Relaxed structures from a DFT study of interstitial H in amorphous InGaZnO4 (cooled at 3 K/ps)

They can include metastable forms and reference structures, such as a clean host or a free molecule. Learned potentials proposed many of the starting structures, and made any amorphous part.

A periodic cell (Ga24HIn24O96Zn24, charge +1), relaxed in r2SCAN:
169
Lattice="12.899 0 0 0 12.899 0 0 0 12.899" pbc="T T T"
O 11.235 3.405 0.023
O 5.421 6.636 0.21
O 1.784 2.89 0.318
O 5.218 3.849 0.26
O 7.835 4.659 0.276
O 2.245 7.782 0.504
O 8.048 8.128 0.521
O 10.999 8.579 0.522
O 8.69 10.955 0.749
O 0.217 5.267 0.795
Ga 9.628 7.354 0.892
O 6.942 1.669 1.023
Zn 2.085 0.941 1.066
Zn 3.538 3.556 1.147
Ga 6.243 5.191 1.073
In 4.37 8.374 1.139
O 3.289 10.276 1.138
Zn 1.451 9.609 1.172
In 8.466 0.165 1.303
In 9.754 4.347 1.356
Zn 10.392 10.173 1.413
O 5.108 12.271 1.384
In 12.867 3.298 1.458
Ga 11.585 0.17 1.735
Ga 5.373 1.175 1.709
In 1.753 6.207 1.8
Zn 7.58 9.538 1.888
O 0.185 1.263 2.073
O 3.694 1.81 2.051
O 10.131 1.177 2.199
Ga 3.7 11.525 2.382
O 2.916 4.686 2.506
O 9.62 6.359 2.458
O 11.297 11.436 2.542
O 5.803 9.119 2.555
O 2.212 12.546 2.724
O 11.386 3.968 2.8
O 3.379 7.38 2.842
O 6.106 5.486 2.853
O 8.615 3.654 2.956
O 9.27 9.395 2.973
O 1.168 9.602 3.051
O 8.007 12.139 3.159
O 0.715 6.774 3.517
O 5.69 1.411 3.62
Ga 1.055 0.756 3.697
Zn 10.13 2.422 3.724
Zn 11.956 5.587 3.667
In 7.986 5.518 3.777
Zn 7.219 2.593 3.913
In 4.165 5.663 3.883
Zn 10.003 7.991 4.029
Ga 1.997 8.188 3.961
In 9.703 11.234 4.034
O 4.618 11.339 4.02
Ga 3.822 2.016 4.129
O 1.913 2.276 4.124
Zn 6.334 12.444 4.055
Ga 5.089 9.434 4.206
In 0.145 10.492 4.593
O 12.713 12.625 4.562
O 4.154 3.674 4.874
O 3.464 8.946 4.893
O 8.664 1.914 5.046
O 11.265 6.876 5.016
O 11.075 9.884 5.043
O 8.458 7.057 5.058
O 11.406 2.116 5.234
O 7.253 4.132 5.232
O 0.008 4.575 5.327
Zn 1.897 3.819 5.374
O 6.383 9.273 5.476
Zn 3.366 11.929 5.514
O 2.386 5.788 5.643
O 5.202 6.28 5.603
O 3.643 0.904 5.705
O 0.971 8.567 5.676
O 9.975 12.425 5.822
Ga 11.608 0.423 5.885
In 0.353 6.593 5.938
O 6.98 12.383 5.866
Zn 5.587 4.244 6.033
Zn 6.731 7.435 6.016
O 1.588 11.192 6.055
Ga 8.432 0.522 6.197
Ga 11.688 3.599 6.227
Zn 9.828 6.499 6.355
Zn 8.452 3.392 6.545
O 10.107 4.565 6.514
In 2.627 9.349 6.8
Zn 11.018 9.396 6.86
In 6.298 10.761 6.906
O 4.19 10.876 6.954
O 1.883 2.945 7.195
In 3.723 5.991 7.201
Ga 3.078 1.562 7.359
O 12.465 0.477 7.487
O 7.928 1.583 7.654
O 7.387 6.991 7.781
O 10.286 7.852 7.795
O 5.297 4.661 7.864
O 3.58 7.879 7.915
O 0.031 6.226 8.007
O 11.898 10.569 8.032
In 0.803 11.798 8
O 11.951 3.39 8.08
O 7.801 10.18 8.205
O 4.572 2.063 8.345
Zn 6.199 1.041 8.515
O 8.394 4.124 8.493
Zn 10.385 4.58 8.532
O 2.639 0.127 8.576
In 0.962 4.357 8.568
O 2.194 10.335 8.714
O 5.766 12.079 8.72
Ga 3.975 11.295 8.814
Zn 11.794 1.575 8.902
O 2.941 4.987 8.917
In 8.526 8.278 8.889
In 6.757 5.509 9.116
Zn 11.742 7.221 9.197
Ga 4.289 3.669 9.264
Ga 8.488 2.496 9.381
O 5.098 9.752 9.377
Ga 4.215 8.17 9.608
O 9.962 1.415 9.655
Ga 6.746 10.598 9.72
Ga 11.316 10.691 9.769
O 10.733 5.613 10.103
O 7.109 1.575 10.274
O 5.33 6.899 10.292
O 11.371 8.885 10.317
O 0.106 11.563 10.253
O 3.068 2.768 10.517
O 5.721 4.127 10.473
O 9.831 11.391 10.519
O 0.497 4.233 10.618
O 8.011 6.507 10.551
O 7.812 9.179 10.62
Zn 8.52 0.021 10.681
In 3.121 0.721 10.668
O 12.513 1.519 10.69
O 2.724 8.348 10.697
In 1.835 10.267 10.823
O 3.562 11.49 10.751
O 8.913 3.489 11.086
H 5.689 0.801 11.194
Ga 9.158 5.302 11.242
O 7.008 11.633 11.237
O 0.138 7.084 11.42
Ga 1.955 3.754 11.58
Zn 4.712 5.396 11.621
Ga 0.086 12.897 11.588
In 10.64 1.811 11.707
Ga 1.975 7.044 11.727
O 4.932 0.685 11.804
In 6.709 7.81 11.807
Zn 8.678 10.465 11.824
In 12.063 5.224 11.851
O 2.788 5.403 11.949
Ga 12.137 8.621 11.981
In 7.011 2.846 12.104
O 1.809 0.112 12.226
O 8.88 0.972 12.338
In 5.126 11.402 12.316
O 0.521 9.88 12.409
O 5.42 9.363 12.476
O 10.181 5.924 12.695
O 11.628 0.03 12.808

A periodic cell (Ga24HIn24O96Zn24, charge +1), relaxed in HSE06:
169
Lattice="12.899 0 0 0 12.899 0 0 0 12.899" pbc="T T T"
O 11.227 3.41 0.015
O 5.435 6.646 0.214
O 1.785 2.901 0.312
O 5.238 3.857 0.255
O 7.844 4.652 0.302
O 2.266 7.762 0.514
O 8.056 8.142 0.496
O 10.992 8.582 0.513
O 8.69 10.959 0.739
O 0.236 5.256 0.79
Ga 9.625 7.355 0.873
O 6.94 1.639 0.989
Zn 2.09 0.956 1.06
Zn 3.546 3.554 1.136
Ga 6.25 5.201 1.072
In 4.382 8.375 1.157
Zn 1.46 9.594 1.185
O 3.291 10.244 1.193
In 8.481 0.161 1.299
In 12.856 3.298 1.434
In 9.756 4.358 1.365
Zn 10.385 10.176 1.416
O 5.085 12.274 1.353
Ga 11.586 0.182 1.732
Ga 5.381 1.166 1.707
In 1.759 6.203 1.806
Zn 7.59 9.534 1.884
O 3.712 1.818 2.049
O 0.183 1.278 2.072
O 10.133 1.184 2.192
O 9.594 6.375 2.447
Ga 3.707 11.532 2.382
O 2.953 4.711 2.481
O 11.282 11.456 2.533
O 5.813 9.111 2.566
O 2.223 12.56 2.715
O 11.392 3.98 2.779
O 6.114 5.489 2.85
O 3.384 7.385 2.86
O 8.626 3.662 2.965
O 9.276 9.406 2.985
O 1.129 9.585 3.063
O 8.03 12.149 3.156
O 0.734 6.762 3.517
O 5.7 1.408 3.61
Ga 1.062 0.763 3.684
Zn 10.129 2.418 3.725
Zn 11.984 5.576 3.677
In 7.976 5.503 3.78
Zn 7.225 2.594 3.929
In 4.175 5.664 3.874
Zn 9.976 7.951 3.994
Ga 1.996 8.19 3.965
In 9.72 11.24 4.031
O 4.632 11.348 4.012
Ga 3.825 2.021 4.125
O 1.921 2.275 4.121
Zn 6.356 12.449 4.057
Ga 5.086 9.441 4.205
In 0.156 10.493 4.61
O 12.736 12.629 4.565
O 4.161 3.677 4.859
O 3.453 8.982 4.883
O 11.274 6.883 5.007
O 8.664 1.919 5.064
O 8.45 7.032 5.056
O 11.095 9.924 5.058
O 11.402 2.12 5.245
O 7.247 4.131 5.24
O 12.897 4.577 5.335
Zn 1.891 3.809 5.388
O 6.361 9.272 5.487
Zn 3.374 11.925 5.517
O 5.181 6.284 5.596
O 3.632 0.906 5.7
O 2.372 5.774 5.67
O 0.988 8.549 5.686
O 9.98 12.44 5.809
Ga 11.619 0.425 5.877
In 0.358 6.588 5.946
O 6.997 12.374 5.869
Zn 5.577 4.259 6.033
Zn 6.722 7.431 6.015
O 1.587 11.182 6.064
Ga 8.438 0.523 6.206
Ga 11.681 3.602 6.236
Zn 9.845 6.503 6.342
O 10.108 4.57 6.533
Zn 8.448 3.396 6.557
In 2.634 9.348 6.798
Zn 11.005 9.42 6.868
In 6.289 10.769 6.898
O 4.19 10.873 6.96
O 1.87 2.933 7.205
In 3.714 5.996 7.203
Ga 3.076 1.562 7.359
O 12.457 0.454 7.488
O 7.928 1.571 7.667
O 7.357 6.989 7.793
O 10.26 7.868 7.797
O 5.286 4.684 7.865
O 3.57 7.878 7.916
O 0.014 6.214 8.001
O 11.907 10.567 8.049
In 0.802 11.79 7.998
O 11.951 3.384 8.081
O 7.775 10.174 8.193
O 4.573 2.078 8.325
Zn 6.192 1.041 8.528
O 8.387 4.117 8.507
Zn 10.383 4.562 8.547
O 2.645 0.126 8.579
In 0.953 4.357 8.57
O 2.19 10.338 8.709
O 5.756 12.075 8.716
Ga 3.968 11.294 8.817
Zn 11.785 1.566 8.898
O 2.926 4.974 8.898
In 8.492 8.282 8.865
In 6.747 5.508 9.125
Zn 11.722 7.219 9.191
Ga 4.28 3.673 9.255
Ga 8.472 2.495 9.398
O 5.081 9.755 9.387
Ga 4.203 8.172 9.607
O 9.953 1.431 9.67
Ga 6.733 10.593 9.708
Ga 11.331 10.683 9.782
O 10.731 5.606 10.114
O 7.099 1.582 10.294
O 5.326 6.917 10.299
O 11.405 8.882 10.325
O 0.114 11.557 10.265
O 3.063 2.757 10.508
O 5.704 4.137 10.46
O 9.837 11.373 10.513
O 0.496 4.233 10.618
O 7.992 6.491 10.563
O 7.799 9.167 10.598
Zn 8.533 0.018 10.69
In 3.118 0.716 10.663
O 12.498 1.509 10.687
O 2.708 8.341 10.689
In 1.833 10.256 10.812
O 3.546 11.482 10.757
O 8.887 3.494 11.098
H 5.689 0.814 11.18
Ga 9.157 5.302 11.245
O 7.01 11.622 11.219
O 0.144 7.073 11.452
Ga 0.093 0.002 11.585
Ga 1.959 3.754 11.569
Zn 4.717 5.409 11.621
In 10.648 1.808 11.711
Ga 1.979 7.042 11.737
O 4.927 0.665 11.77
In 6.7 7.823 11.802
Zn 8.672 10.455 11.812
In 12.068 5.223 11.855
O 2.791 5.4 11.925
Ga 12.151 8.614 11.989
In 7.012 2.861 12.114
O 1.811 0.138 12.214
O 8.914 0.953 12.344
In 5.137 11.405 12.292
O 0.547 9.858 12.407
O 5.417 9.373 12.491
O 10.182 5.917 12.698
O 11.651 0.042 12.812

A periodic cell (Ga24HIn24O96Zn24, net moment 1 μB), relaxed in r2SCAN:
169
Lattice="12.899 0 0 0 12.899 0 0 0 12.899" pbc="T T T"
O 11.248 3.391 0.069
O 7.9 4.66 0.17
O 5.433 6.608 0.193
O 1.771 2.881 0.304
O 5.158 3.81 0.28
O 2.258 7.791 0.527
O 8.056 8.121 0.504
O 10.995 8.598 0.512
Zn 2.111 0.981 0.828
O 0.235 5.224 0.756
O 8.643 10.948 0.75
Ga 9.639 7.359 0.897
O 6.882 1.633 1.024
Ga 6.298 5.125 0.982
H 2.321 12.226 1.127
Zn 3.52 3.484 1.219
In 4.376 8.367 1.16
Zn 1.412 9.575 1.194
In 8.492 0.202 1.286
O 3.244 10.237 1.309
In 9.781 4.326 1.375
Zn 10.358 10.186 1.399
In 12.868 3.268 1.467
O 5.177 12.153 1.482
Ga 11.635 0.166 1.717
Ga 5.296 1.085 1.671
In 1.74 6.181 1.785
Zn 7.568 9.514 1.873
O 0.338 1.162 2.044
O 3.583 1.663 2.019
O 10.203 1.214 2.173
O 2.876 4.644 2.521
O 9.621 6.368 2.472
O 11.301 11.437 2.509
Ga 3.733 11.506 2.506
O 5.84 8.985 2.587
O 11.411 3.942 2.83
O 6.114 5.405 2.773
O 3.365 7.336 2.849
O 8.602 3.652 2.933
O 9.258 9.405 2.977
O 1.057 9.533 3.05
O 8.082 12.223 3.156
O 0.706 6.731 3.511
O 2.434 12.341 3.549
O 5.63 1.403 3.592
Ga 1.108 0.725 3.735
Zn 10.114 2.402 3.737
Zn 11.956 5.569 3.69
In 7.965 5.519 3.752
Zn 7.174 2.592 3.874
In 4.177 5.619 3.854
Zn 9.991 7.986 4.023
Ga 1.977 8.168 3.956
In 9.728 11.252 4.027
Zn 6.382 12.437 4.017
O 4.79 11.263 4.06
Ga 3.832 1.965 4.232
O 1.933 2.261 4.186
Ga 5.115 9.38 4.223
O 12.661 12.657 4.54
In 0.156 10.523 4.6
O 4.179 3.663 4.873
O 3.439 8.973 4.859
O 8.62 1.904 4.995
O 11.251 6.87 5.019
O 11.08 9.894 5.021
O 8.442 7.04 5.053
O 7.232 4.13 5.202
O 11.34 2.146 5.295
Zn 1.861 3.809 5.403
O 12.872 4.565 5.383
Zn 3.29 11.948 5.412
O 6.369 9.218 5.528
O 2.37 5.762 5.625
O 5.189 6.271 5.584
O 0.975 8.551 5.667
O 3.718 0.907 5.812
O 7.016 12.352 5.834
O 9.976 12.436 5.828
Ga 11.601 0.443 5.895
In 0.343 6.593 5.942
Zn 5.59 4.256 6.047
Zn 6.732 7.397 6.04
O 1.512 11.181 6.119
Ga 8.428 0.531 6.177
Ga 11.617 3.632 6.29
Zn 9.814 6.497 6.362
Zn 8.41 3.395 6.542
O 10.044 4.581 6.58
In 2.61 9.38 6.786
Zn 10.992 9.419 6.835
In 6.251 10.777 6.874
O 4.139 10.919 6.914
O 1.882 2.951 7.236
In 3.691 6.005 7.181
Ga 3.06 1.552 7.412
O 12.475 0.505 7.485
O 7.896 1.616 7.6
O 7.37 6.97 7.81
O 10.256 7.887 7.765
O 5.252 4.665 7.871
O 3.538 7.892 7.898
O 0.054 6.26 8.001
O 11.862 10.592 8.009
In 0.777 11.805 8.033
O 11.879 3.42 8.136
O 7.77 10.183 8.179
Zn 6.2 1.053 8.5
O 4.526 2.036 8.469
O 8.296 4.128 8.487
O 2.627 0.121 8.609
In 0.909 4.371 8.577
Zn 10.285 4.603 8.681
O 5.754 12.09 8.679
O 2.202 10.354 8.751
Ga 3.956 11.326 8.783
Zn 11.694 1.571 8.866
O 2.889 5.033 8.908
In 8.508 8.294 8.869
In 6.722 5.497 9.144
Zn 11.716 7.226 9.176
Ga 4.208 3.706 9.254
O 5.079 9.761 9.328
Ga 8.507 2.517 9.389
O 9.873 1.272 9.581
Ga 4.174 8.197 9.588
Ga 6.72 10.606 9.686
Ga 11.3 10.672 9.747
O 10.733 5.771 10.106
O 7.117 1.604 10.209
O 0.07 11.566 10.225
O 5.282 6.916 10.277
O 11.402 8.89 10.304
O 3.028 2.822 10.534
O 5.62 4.105 10.496
O 9.816 11.328 10.517
Zn 8.556 0 10.618
O 12.407 1.576 10.649
O 0.467 4.253 10.624
O 7.935 6.443 10.622
O 7.778 9.17 10.6
In 3.281 0.781 10.651
O 2.726 8.404 10.727
O 3.649 11.537 10.762
O 9.309 3.517 10.882
In 1.872 10.359 10.86
O 7.017 11.648 11.19
Ga 0.005 0.047 11.492
Ga 8.963 5.215 11.46
O 0.141 7.1 11.478
Ga 1.92 3.805 11.595
Zn 4.667 5.447 11.604
In 10.568 1.876 11.683
Ga 1.965 7.09 11.737
In 11.998 5.245 11.812
In 6.676 7.835 11.807
Zn 8.651 10.457 11.824
O 1.756 0.152 12.014
In 6.312 2.401 11.967
O 2.763 5.44 11.962
Ga 12.144 8.646 11.973
O 4.818 0.834 12.1
O 8.887 0.898 12.304
In 5.202 11.524 12.32
O 0.54 9.903 12.412
O 5.417 9.424 12.524
O 10.184 5.915 12.735
O 11.643 0.055 12.797

A periodic cell (Ga24HIn24O96Zn24, net moment 1 μB), relaxed in HSE06:
169
Lattice="12.899 0 0 0 12.899 0 0 0 12.899" pbc="T T T"
O 11.244 3.397 0.075
O 7.936 4.682 0.23
O 5.45 6.605 0.197
O 1.777 2.911 0.295
O 5.179 3.802 0.278
O 2.289 7.772 0.53
O 8.068 8.143 0.478
O 10.99 8.603 0.505
O 8.653 10.95 0.743
O 0.245 5.231 0.758
Zn 2.107 1.01 0.86
Ga 9.636 7.361 0.879
H 2.371 12.103 0.897
O 6.867 1.583 0.965
Ga 6.308 5.121 0.984
Zn 3.525 3.485 1.21
In 4.389 8.368 1.171
Zn 1.428 9.562 1.198
In 8.503 0.195 1.278
O 3.249 10.229 1.331
In 12.868 3.28 1.442
In 9.802 4.346 1.403
Zn 10.361 10.192 1.405
O 5.148 12.161 1.454
Ga 11.638 0.173 1.728
Ga 5.315 1.078 1.705
In 1.746 6.185 1.791
Zn 7.583 9.516 1.872
O 0.342 1.178 2.043
O 3.606 1.672 2.024
O 10.201 1.204 2.186
O 2.913 4.675 2.497
O 9.599 6.39 2.466
O 11.303 11.447 2.518
Ga 3.745 11.502 2.51
O 5.844 8.993 2.592
O 11.431 3.953 2.818
O 6.124 5.402 2.773
O 3.374 7.346 2.863
O 8.623 3.663 2.954
O 9.265 9.418 2.991
O 1.043 9.526 3.055
O 8.097 12.223 3.149
O 0.727 6.727 3.512
O 2.432 12.355 3.502
O 5.647 1.406 3.597
Ga 1.119 0.738 3.73
Zn 10.113 2.395 3.747
Zn 11.989 5.561 3.708
In 7.958 5.509 3.758
In 4.19 5.623 3.845
Zn 7.184 2.605 3.91
Zn 9.969 7.951 3.993
Ga 1.98 8.174 3.96
In 9.743 11.26 4.024
Zn 6.406 12.438 4.029
O 4.804 11.273 4.054
Ga 3.831 1.98 4.226
O 1.936 2.278 4.17
Ga 5.118 9.388 4.224
O 12.683 12.676 4.546
In 0.162 10.537 4.588
O 3.435 9.007 4.848
O 4.199 3.669 4.856
O 8.62 1.908 5.02
O 11.26 6.878 5.015
O 11.105 9.936 5.029
O 8.435 7.021 5.052
O 7.233 4.139 5.225
O 11.332 2.157 5.317
Zn 1.844 3.804 5.418
O 12.856 4.573 5.401
Zn 3.282 11.949 5.396
O 6.347 9.222 5.547
O 2.36 5.748 5.646
O 5.172 6.28 5.576
O 0.995 8.536 5.671
O 3.684 0.912 5.792
O 7.031 12.346 5.845
O 9.982 12.451 5.815
Ga 11.608 0.452 5.893
In 0.352 6.594 5.952
Zn 6.726 7.395 6.044
Zn 5.58 4.275 6.055
O 1.506 11.174 6.111
Ga 8.434 0.531 6.194
Ga 11.606 3.642 6.312
Zn 9.829 6.503 6.355
Zn 8.41 3.398 6.567
O 10.043 4.591 6.616
In 2.615 9.385 6.776
Zn 10.999 9.444 6.833
In 6.229 10.793 6.872
O 4.13 10.928 6.915
O 1.856 2.938 7.24
In 3.681 6.016 7.181
Ga 3.056 1.558 7.403
O 12.466 0.489 7.491
O 7.901 1.604 7.618
O 7.359 6.978 7.827
O 10.239 7.915 7.761
O 5.25 4.713 7.877
O 3.533 7.897 7.891
O 0.05 6.255 7.995
O 11.87 10.595 8.024
In 0.771 11.797 8.02
O 11.878 3.414 8.149
O 7.74 10.207 8.172
O 4.542 2.082 8.388
Zn 6.189 1.058 8.514
O 8.284 4.116 8.512
O 2.635 0.129 8.612
In 0.898 4.375 8.578
Zn 10.277 4.588 8.722
O 2.187 10.36 8.732
O 5.731 12.093 8.684
In 8.484 8.337 8.82
Ga 3.94 11.331 8.784
Zn 11.699 1.565 8.879
O 2.875 5.016 8.882
Ga 4.201 3.708 9.233
In 6.724 5.499 9.157
Zn 11.705 7.228 9.171
O 5.058 9.768 9.33
Ga 8.499 2.509 9.412
O 9.871 1.279 9.594
Ga 4.168 8.197 9.581
Ga 6.696 10.608 9.684
Ga 11.314 10.664 9.76
O 10.754 5.779 10.114
O 7.111 1.602 10.227
O 0.078 11.563 10.238
O 5.279 6.93 10.277
O 11.446 8.892 10.31
O 3.02 2.797 10.508
O 5.594 4.096 10.487
O 9.81 11.293 10.505
O 0.467 4.25 10.624
O 7.76 9.149 10.571
Zn 8.581 12.883 10.633
In 3.214 0.755 10.661
O 12.398 1.552 10.67
O 7.899 6.394 10.669
O 2.708 8.385 10.704
In 1.855 10.323 10.831
O 3.606 11.516 10.766
O 9.325 3.523 10.886
O 7.004 11.631 11.188
Ga -0.001 0.028 11.515
Ga 8.942 5.193 11.51
O 0.152 7.091 11.511
Ga 1.931 3.802 11.572
Zn 4.677 5.46 11.598
In 10.573 1.888 11.688
Ga 1.972 7.082 11.743
In 12.004 5.249 11.811
In 6.671 7.835 11.803
Zn 8.634 10.434 11.816
In 6.223 2.367 11.94
O 2.772 5.435 11.928
O 4.782 0.802 12.039
Ga 12.155 8.636 11.983
O 1.742 0.152 12.059
O 8.938 0.867 12.311
In 5.182 11.517 12.302
O 0.562 9.879 12.408
O 5.407 9.421 12.525
O 10.196 5.912 12.742
O 11.652 0.036 12.819

A periodic cell (Ga24HIn24O96Zn24, charge -1), relaxed in r2SCAN:
169
Lattice="12.899 0 0 0 12.899 0 0 0 12.899" pbc="T T T"
O 11.255 3.385 0.078
O 7.923 4.686 0.205
O 5.448 6.605 0.193
O 1.821 2.815 0.299
O 5.155 3.818 0.27
O 2.267 7.758 0.525
O 8.073 8.13 0.485
O 11.008 8.597 0.508
O 0.285 5.174 0.724
O 8.647 10.944 0.748
Zn 2.098 0.894 0.78
Ga 9.649 7.361 0.892
O 6.885 1.638 1.011
Ga 6.302 5.118 0.987
Zn 3.537 3.439 1.24
In 4.416 8.348 1.188
Zn 1.462 9.558 1.189
H 2.589 12.343 1.206
In 8.487 0.196 1.29
In 9.803 4.331 1.391
O 3.292 10.103 1.445
Zn 10.37 10.186 1.39
In -0.001 3.241 1.465
O 5.218 12.161 1.491
Ga 11.631 0.176 1.705
Ga 5.357 1.081 1.781
In 1.75 6.168 1.785
Zn 7.58 9.512 1.875
O 0.328 1.158 2.045
O 10.197 1.225 2.167
O 3.678 1.722 2.193
Ga 3.604 11.61 2.411
O 2.882 4.63 2.513
O 9.63 6.377 2.472
O 11.303 11.447 2.49
O 5.893 8.928 2.615
O 11.438 3.94 2.827
O 6.115 5.392 2.778
O 3.361 7.314 2.868
O 8.631 3.667 2.959
O 9.278 9.405 2.969
O 0.979 9.473 3.025
O 8.104 12.22 3.166
O 0.71 6.699 3.511
O 2.307 12.244 3.649
Ga 1.093 0.728 3.747
O 5.734 1.391 3.662
Zn 10.141 2.404 3.742
Zn 11.972 5.56 3.703
In 7.965 5.536 3.752
Zn 7.219 2.601 3.907
In 4.17 5.611 3.859
Ga 1.965 8.17 3.946
Zn 10.016 7.992 4.013
O 4.746 11.308 3.993
In 9.752 11.253 4.027
Zn 6.381 12.391 4.012
Ga 3.831 1.989 4.192
O 1.898 2.273 4.194
Ga 5.078 9.443 4.177
O 12.612 12.678 4.538
In 0.197 10.575 4.555
O 3.416 9.002 4.842
O 4.186 3.668 4.878
O 8.664 1.923 5.032
O 11.252 6.87 5.024
O 8.439 7.064 5.048
O 11.116 9.903 4.993
O 7.25 4.153 5.218
O 11.354 2.153 5.308
Zn 1.848 3.803 5.411
O 12.863 4.572 5.399
Zn 3.284 11.953 5.394
O 6.321 9.243 5.507
O 2.367 5.747 5.634
O 5.189 6.276 5.584
O 0.976 8.536 5.666
O 3.713 0.924 5.777
O 7.017 12.344 5.834
O 9.963 12.43 5.843
Ga 11.58 0.445 5.911
Zn 5.596 4.26 6.046
In 0.35 6.59 5.955
Zn 6.717 7.43 6.018
Ga 8.416 0.53 6.183
O 1.475 11.17 6.15
Ga 11.612 3.639 6.305
Zn 9.802 6.503 6.356
Zn 8.416 3.396 6.557
O 10.043 4.593 6.595
In 2.596 9.391 6.78
Zn 11.028 9.393 6.792
In 6.233 10.778 6.871
O 4.122 10.933 6.903
O 1.864 2.942 7.24
In 3.695 6.017 7.177
Ga 3.061 1.552 7.382
O 12.449 0.497 7.503
O 7.876 1.621 7.602
O 7.366 6.99 7.796
O 10.261 7.887 7.756
O 5.259 4.682 7.869
O 3.509 7.898 7.903
O 0.051 6.251 8.013
O 11.843 10.566 7.997
In 0.753 11.792 8.043
O 11.87 3.423 8.148
O 7.768 10.204 8.168
O 4.526 2.056 8.428
Zn 6.185 1.056 8.495
O 8.291 4.135 8.497
O 2.63 0.123 8.583
In 0.912 4.361 8.588
Zn 10.278 4.609 8.686
O 5.747 12.094 8.67
In 8.509 8.322 8.839
O 2.198 10.365 8.771
Ga 3.947 11.328 8.774
Zn 11.655 1.574 8.862
O 2.89 5.036 8.892
In 6.72 5.517 9.143
Ga 4.209 3.712 9.242
Zn 11.714 7.221 9.182
O 5.087 9.752 9.282
Ga 8.481 2.525 9.404
O 9.839 1.273 9.578
Ga 4.155 8.212 9.591
Ga 6.71 10.611 9.68
Ga 11.274 10.646 9.731
O 10.735 5.762 10.114
O 7.094 1.604 10.212
O 0.017 11.55 10.204
O 5.273 6.93 10.273
O 11.391 8.873 10.312
O 3.033 2.826 10.514
O 5.618 4.11 10.487
O 9.796 11.311 10.502
In 3.252 0.774 10.622
O 12.362 1.599 10.639
O 0.483 4.235 10.635
O 7.927 6.435 10.635
O 7.773 9.169 10.581
Zn 8.549 12.892 10.607
O 2.72 8.433 10.738
O 3.692 11.525 10.749
O 9.288 3.515 10.9
In 1.877 10.425 10.888
O 7.015 11.649 11.182
Ga 12.869 0.056 11.445
Ga 8.958 5.215 11.482
O 0.147 7.091 11.477
Ga 1.941 3.792 11.609
Zn 4.674 5.448 11.603
In 10.546 1.88 11.697
Ga 1.975 7.094 11.731
In 12.009 5.231 11.81
In 6.674 7.845 11.802
Zn 8.638 10.451 11.823
O 1.721 0.091 11.884
O 2.772 5.438 11.938
In 6.256 2.378 11.963
Ga 12.162 8.645 11.972
O 4.781 0.836 12.068
O 8.882 0.87 12.302
In 5.211 11.548 12.338
O 0.553 9.9 12.419
O 5.435 9.436 12.53
O 10.203 5.914 12.739
O 11.636 0.071 12.784
